Relaxed structures: I-4 Ni3P(100) on Fm-3m TiN(100)

1 cell of Ni3P(100) on 4 of TiN(100), with [001] along [001]; the film is strained by −1.9% and −4.3% in the plane and +4.7% along its normal. The learned potential PET-MAD placed the film on the substrate, for up to three pairs of terminations. DFT then relaxed up to 6 Å on each side of the interface, with the rest of the substrate held and the rest of the film rigid, and the same atoms of each slab alone.

The interface (24 N, 36 Ni, 12 P and 24 Ti atoms), relaxed in r2SCAN+rVV10:
96
Lattice="2.9929 2.9929 0 -5.9858 5.9858 0 0 0 40.32" pbc="T T F"
N -2.991 2.992 7.396
N 0.001 2.993 7.396
N -5.984 5.985 7.396
N -2.991 5.985 7.396
Ti -1.496 4.487 7.578
Ti 1.497 4.487 7.578
Ti -4.489 7.48 7.578
Ti -1.496 7.48 7.578
Ti -0.002 2.991 9.579
Ti 2.991 2.991 9.579
N -1.497 4.488 9.559
N 1.496 4.488 9.559
Ti -2.995 5.984 9.579
Ti -0.002 5.984 9.579
N -4.49 7.481 9.559
N -1.497 7.481 9.559
Ti 1.494 1.496 11.659
N -0.001 2.992 11.689
N 2.992 2.992 11.689
Ti -1.499 4.489 11.659
Ti 1.494 4.489 11.659
N -2.993 5.984 11.689
N 0 5.985 11.689
Ti -1.499 7.482 11.659
Ti 0.001 0.001 13.813
N 1.494 1.499 13.762
Ti 0.016 2.978 13.8
N -4.488 4.49 13.775
N -1.499 4.492 13.776
N 1.494 4.491 13.78
Ti -3.009 6.004 13.809
Ti -0.007 5.989 13.802
Ti 1.49 1.513 15.883
Ti -4.48 4.493 15.885
Ti -1.495 4.471 15.899
Ti 1.476 4.506 15.898
N -2.996 6.001 15.93
N 0.009 0.008 15.964
N -0.005 2.989 15.965
N -0.008 5.986 15.953
N -1.497 4.484 17.939
Ti 0.013 0.021 18.047
N -4.475 4.527 18.013
N 1.488 4.481 17.976
Ti -3.006 6.037 18.013
Ti -0.047 5.967 18.032
N -4.466 7.498 17.982
Ti 0.036 2.938 18.088
Ni -1.674 4.111 19.783
Ni 1.238 4.555 19.835
Ni -4.282 4.784 19.951
P -2.407 6.004 20.497
P 1.047 2.66 20.871
Ni 0.187 0.641 20.992
Ni -0.392 5.633 21.363
Ni -0.907 3.055 21.754
Ni -3.446 7.327 21.86
Ni -2.759 4.838 22.236
P -4.796 5.614 22.634
Ni 1.208 3.965 22.66
Ni 0.56 1.617 23.315
P -0.812 4.633 23.303
Ni -1.576 6.688 23.68
Ni -2.193 3.045 24.068
Ni -3.347 8.448 24.257
Ni -3.722 5.936 24.525
P -0.844 1.456 24.922
Ni 0.171 3.469 24.967
Ni -1.497 5.103 25.608
P -3.498 4.092 25.677
Ni 0.992 1.229 26.055
Ni -2.491 7.577 26.336
Ni -1.893 2.746 26.502
Ni 1.751 3.39 26.867
P -0.309 4.096 27.262
Ni -3.335 5.511 27.321
Ni -0.954 6.112 27.882
P -5.333 6.122 27.951
Ni -0.059 2.22 28.31
Ni -3.672 7.507 28.713
Ni -1.893 3.994 28.827
Ni 0.769 4.464 29.117
Ni -4.278 4.958 29.633
P -2.306 5.964 29.616
Ni 0.035 0.6 30.155
P 1.019 2.586 30.236
Ni -0.444 5.732 30.686
Ni -0.964 3.146 30.835
Ni -3.378 7.324 31.197
Ni -2.677 4.968 31.562
Ni 1.167 4.009 31.799
P -4.784 5.763 32.053
Ni 0.374 1.741 32.336
P -0.726 4.608 32.693
Ni -1.447 6.75 32.682
Ni -2.084 3.029 32.996

The strained slab of I-4 Ni3P(100) alone (36 Ni and 12 P atoms), relaxed in r2SCAN+rVV10:
48
Lattice="2.9929 2.9929 0 -5.9858 5.9858 0 0 0 26.88" pbc="T T F"
Ni -1.857 4.032 6.923
Ni 0.705 4.538 7.09
P -2.27 6.057 7.092
Ni -4.255 4.972 7.383
P 0.995 2.599 7.741
Ni -0.009 0.689 7.929
Ni -0.533 5.808 8.458
Ni -3.455 7.242 8.586
Ni -0.921 3.027 8.716
Ni -2.7 4.943 9.235
P -4.826 5.588 9.48
Ni 1.166 3.946 9.635
Ni 0.582 1.586 10.198
P -0.837 4.627 10.285
Ni -1.572 6.73 10.63
Ni -2.209 3.031 11.009
Ni -3.344 8.424 11.139
Ni -3.738 5.939 11.424
P -0.843 1.427 11.824
Ni 0.16 3.435 11.908
Ni -1.493 5.112 12.53
P -3.494 4.101 12.599
Ni 0.996 1.238 12.977
Ni -2.487 7.586 13.259
Ni -1.888 2.755 13.424
Ni 1.755 3.399 13.789
P -0.305 4.104 14.184
Ni -3.33 5.52 14.243
Ni -0.949 6.121 14.804
P -5.328 6.131 14.873
Ni -0.055 2.229 15.232
Ni -3.668 7.516 15.635
Ni -1.888 4.003 15.749
Ni 0.773 4.472 16.039
P -2.302 5.973 16.538
Ni -4.274 4.967 16.555
Ni 0.04 0.609 17.077
P 1.023 2.594 17.159
Ni -0.439 5.74 17.608
Ni -0.96 3.155 17.757
Ni -3.374 7.332 18.119
Ni -2.673 4.976 18.484
Ni 1.171 4.018 18.721
P -4.78 5.772 18.975
Ni 0.379 1.75 19.258
P -0.722 4.616 19.615
Ni -1.442 6.759 19.604
Ni -2.079 3.038 19.919

The interface (24 N, 36 Ni, 12 P and 24 Ti atoms), relaxed in r2SCAN+rVV10:
96
Lattice="2.9929 2.9929 0 -5.9858 5.9858 0 0 0 38.4" pbc="T T F"
N -2.991 2.992 6.516
N 0.001 2.993 6.516
N -5.984 5.985 6.516
N -2.991 5.985 6.516
Ti -1.496 4.487 6.698
Ti 1.497 4.487 6.698
Ti -4.489 7.48 6.698
Ti -1.496 7.48 6.698
Ti -0.002 2.991 8.699
Ti 2.991 2.991 8.699
N -1.497 4.488 8.679
N 1.496 4.488 8.679
Ti -2.995 5.984 8.699
Ti -0.002 5.984 8.699
N -4.49 7.481 8.679
N -1.497 7.481 8.679
Ti 1.494 1.496 10.779
N -0.001 2.992 10.809
N 2.992 2.992 10.809
Ti -1.499 4.489 10.779
Ti 1.494 4.489 10.779
N -2.993 5.984 10.809
N 0 5.985 10.809
Ti -1.499 7.482 10.779
N 1.492 1.493 12.891
Ti -0.001 2.987 12.928
Ti 2.987 2.989 12.933
N -1.501 4.485 12.895
N 1.492 4.486 12.893
Ti -3.002 5.985 12.921
Ti -0.001 5.979 12.93
N -1.502 7.478 12.89
Ti 1.484 1.491 14.996
Ti -1.505 4.491 15.013
Ti 1.491 4.482 14.998
Ti -1.495 7.464 14.993
N -0.002 2.982 15.089
N 2.982 2.984 15.069
N -3 5.979 15.068
N -0.007 5.979 15.082
N 1.476 1.488 17.14
Ti -2.965 2.985 17.14
N -1.501 4.466 17.102
N 1.487 4.478 17.095
N -1.51 7.482 17.078
Ti -2.999 8.95 17.115
Ti -0.016 2.977 17.197
Ti -3.032 5.993 17.184
Ni 1.688 4.236 18.937
Ni -1.409 4.793 18.959
Ni -1.59 7.402 18.955
Ni 1.293 1.546 19.125
P -3.177 6.05 19.745
P 0.313 5.101 20.287
Ni -0.537 3.057 20.482
Ni -2.91 4.145 20.793
Ni -4.961 5.74 20.997
P 0.849 1.773 21.522
Ni 1.766 3.773 21.478
Ni -2.019 6.293 21.537
Ni 0.176 5.405 22.505
P -1.83 4.415 22.646
Ni -3.439 7.622 22.864
Ni -3.88 5 23.104
Ni -0.249 3.043 23.186
Ni 0.355 0.739 23.582
P 1.33 4.43 24.06
Ni -1.734 5.934 24.159
Ni -2.32 3.479 24.688
P -3.752 6.507 24.75
Ni 1.52 2.583 25.144
Ni -2.109 7.908 25.505
Ni -0.268 4.328 25.679
Ni -0.625 1.815 25.958
P -0.751 6.312 26.332
Ni -2.736 5.322 26.401
Ni -4.417 6.957 27.004
P 2.558 2.959 27.102
Ni -1.904 3.089 27.485
Ni 0.582 3.472 27.776
Ni -1.82 7.589 27.908
Ni -1.108 5.24 28.284
P -3.218 5.972 28.631
Ni -0.276 1.429 28.69
Ni -3.898 7.982 29.255
P 0.735 4.99 29.42
Ni -2.917 4.113 29.663
Ni -4.836 5.893 30.188
Ni -0.611 3.372 30.316
Ni -2.048 6.284 30.46
Ni 1.817 3.818 30.969
P 0.742 1.829 31.128
Ni 0.141 5.554 31.526
P -1.771 4.56 31.823
Ni -3.318 7.539 31.831
Ni -3.81 4.913 31.973

The strained slab of I-4 Ni3P(100) alone (36 Ni and 12 P atoms), relaxed in r2SCAN+rVV10:
48
Lattice="2.9929 2.9929 0 -5.9858 5.9858 0 0 0 26.88" pbc="T T F"
Ni -1.783 7.653 6.896
Ni -1.084 5.271 7.212
P -3.202 6.019 7.246
Ni -0.121 1.14 7.618
P 0.909 4.955 7.871
Ni -3.813 7.897 8.13
Ni -2.864 4.038 8.373
Ni -0.527 3.387 8.742
Ni -4.69 5.76 9.076
Ni -2.092 6.28 9.244
P 0.724 1.764 9.682
Ni 1.711 3.784 9.777
P -1.886 4.44 10.344
Ni 0.099 5.47 10.34
Ni -3.386 7.493 10.81
Ni -3.863 4.865 11.117
Ni -0.333 3.066 11.224
Ni 0.347 0.687 11.625
P 1.267 4.402 11.998
Ni -1.745 5.793 12.074
Ni -2.328 3.406 12.636
P -3.76 6.434 12.698
Ni 1.512 2.509 13.091
Ni -2.117 7.835 13.453
Ni -0.276 4.255 13.627
Ni -0.633 1.742 13.905
Ni -2.744 5.249 14.349
P -0.759 6.239 14.28
Ni -4.425 6.884 14.952
P 2.55 2.886 15.05
Ni -1.912 3.015 15.433
Ni 0.574 3.399 15.723
Ni -1.828 7.516 15.856
Ni -1.116 5.167 16.232
Ni -0.284 1.356 16.638
P -3.226 5.899 16.579
Ni -3.906 7.908 17.202
P 0.727 4.917 17.368
Ni -2.925 4.04 17.611
Ni -4.844 5.819 18.135
Ni -0.619 3.299 18.264
Ni -2.057 6.211 18.408
Ni 1.809 3.745 18.917
P 0.734 1.756 19.075
Ni 0.133 5.481 19.473
P -1.78 4.487 19.771
Ni -3.326 7.466 19.778
Ni -3.818 4.84 19.921

The interface (24 N, 36 Ni, 12 P and 24 Ti atoms), relaxed in r2SCAN+rVV10:
96
Lattice="2.9929 2.9929 0 -5.9858 5.9858 0 0 0 40.32" pbc="T T F"
N -2.991 2.992 7.423
N 0.001 2.993 7.423
N -5.984 5.985 7.423
N -2.991 5.985 7.423
Ti -1.496 4.487 7.605
Ti 1.497 4.487 7.605
Ti -4.489 7.48 7.605
Ti -1.496 7.48 7.605
Ti -0.002 2.991 9.606
Ti 2.991 2.991 9.606
N -1.497 4.488 9.586
N 1.496 4.488 9.586
Ti -2.995 5.984 9.606
Ti -0.002 5.984 9.606
N -4.49 7.481 9.586
N -1.497 7.481 9.586
Ti 1.494 1.496 11.687
N -0.001 2.992 11.716
N 2.992 2.992 11.716
Ti -1.499 4.489 11.687
Ti 1.494 4.489 11.687
N -2.993 5.984 11.716
N 0 5.985 11.716
Ti -1.499 7.482 11.687
N 1.497 1.496 13.795
Ti -0.003 2.994 13.839
N -1.496 4.486 13.807
N 1.494 4.49 13.804
Ti -5.984 5.986 13.829
Ti -2.989 5.981 13.835
Ti -0.005 5.987 13.835
N -1.496 7.481 13.797
Ti 1.5 1.507 15.904
Ti -4.474 4.484 15.903
Ti -1.494 4.47 15.91
Ti 1.483 4.495 15.916
N -0.007 2.993 16.004
N -5.977 5.99 15.967
N -2.989 5.986 15.978
N -0.003 5.979 16
Ti 0.016 0.022 18.042
N 1.502 1.529 17.97
N -4.469 4.481 18.003
N 1.475 4.484 18.026
Ti -0.002 2.986 18.092
N -1.505 4.475 18.067
Ti -2.948 5.963 18.051
Ti -0.04 5.969 18.13
Ni -4.077 7.392 19.831
Ni -1.713 4.165 19.98
Ni 1.355 4.611 19.959
Ni -4.478 4.836 19.96
P 0.003 0.377 20.59
P -2.743 6.012 20.942
Ni -0.551 5.914 21.123
Ni 0.435 2.309 21.444
P -1.613 2.655 21.993
Ni -3.013 7.926 22.072
Ni -2.392 4.632 22.532
Ni 0.01 4.121 22.878
Ni -4.271 6.212 23.075
Ni -1.452 6.725 23.42
Ni -0.579 1.335 23.622
P 1.384 2.35 23.583
Ni -2.219 2.976 24.397
P -1.251 4.928 24.53
Ni -2.8 8.087 24.799
Ni -3.258 5.459 25.1
Ni 0.378 3.59 25.267
Ni 0.994 1.267 25.637
P -1.066 1.973 26.031
Ni -1.099 6.381 26.091
Ni -1.682 3.982 26.655
P -3.114 7.01 26.717
Ni 2.158 3.085 27.11
Ni -4.464 5.418 27.472
Ni 0.368 4.834 27.64
Ni -0.013 2.347 27.921
P -3.08 3.814 28.327
Ni -2.071 5.818 28.394
P 0.203 0.484 29.044
Ni -3.764 7.458 28.951
Ni -1.261 3.601 29.513
Ni 1.23 4.026 29.728
Ni -4.184 5.096 29.858
Ni -0.488 5.758 30.335
Ni 0.373 1.944 30.608
P -2.588 6.449 30.59
Ni -3.236 8.521 31.179
P -1.645 2.594 31.498
Ni -2.347 4.637 31.722
Ni 0.098 3.879 32.106
Ni -4.111 6.406 32.161
Ni -1.593 7.01 32.334
Ni -0.482 1.363 32.846
P 1.482 2.396 32.993

The strained slab of I-4 Ni3P(100) alone (36 Ni and 12 P atoms), relaxed in r2SCAN+rVV10:
48
Lattice="2.9929 2.9929 0 -5.9858 5.9858 0 0 0 26.88" pbc="T T F"
P 0.333 0.589 6.797
Ni -3.695 7.615 6.942
Ni -1.063 3.524 7.473
Ni 1.348 3.983 7.625
Ni -4.177 5.21 7.705
Ni -0.411 5.741 8.093
P -2.459 6.461 8.29
Ni 0.473 1.858 8.605
P -1.576 2.496 9.216
Ni -3.128 8.465 9.183
Ni -2.271 4.607 9.458
Ni 0.057 3.908 9.936
Ni -4.011 6.322 10.051
Ni -1.441 6.83 10.278
P 1.424 2.3 10.773
Ni -0.582 1.328 10.86
Ni -2.224 3.036 11.424
P -1.238 5.02 11.47
Ni -2.7 8.066 11.889
Ni -3.212 5.457 12.174
Ni 0.355 3.641 12.345
Ni 1.023 1.269 12.707
P -1.037 1.975 13.101
Ni -1.07 6.383 13.161
Ni -1.653 3.984 13.725
P -3.085 7.012 13.787
Ni 2.187 3.087 14.18
Ni -4.435 5.42 14.542
Ni 0.397 4.836 14.71
Ni 0.016 2.349 14.991
P -3.051 3.816 15.397
Ni -2.042 5.82 15.464
Ni -3.735 7.46 16.021
P 0.232 0.486 16.114
Ni -1.232 3.603 16.583
Ni 1.259 4.028 16.798
Ni -4.155 5.098 16.927
Ni -0.459 5.759 17.405
Ni 0.402 1.946 17.678
P -2.559 6.451 17.66
Ni -3.208 8.523 18.249
P -1.616 2.595 18.568
Ni -2.318 4.639 18.792
Ni 0.127 3.881 19.176
Ni -4.082 6.408 19.231
Ni -1.564 7.012 19.404
Ni -0.453 1.365 19.916
P 1.511 2.398 20.063
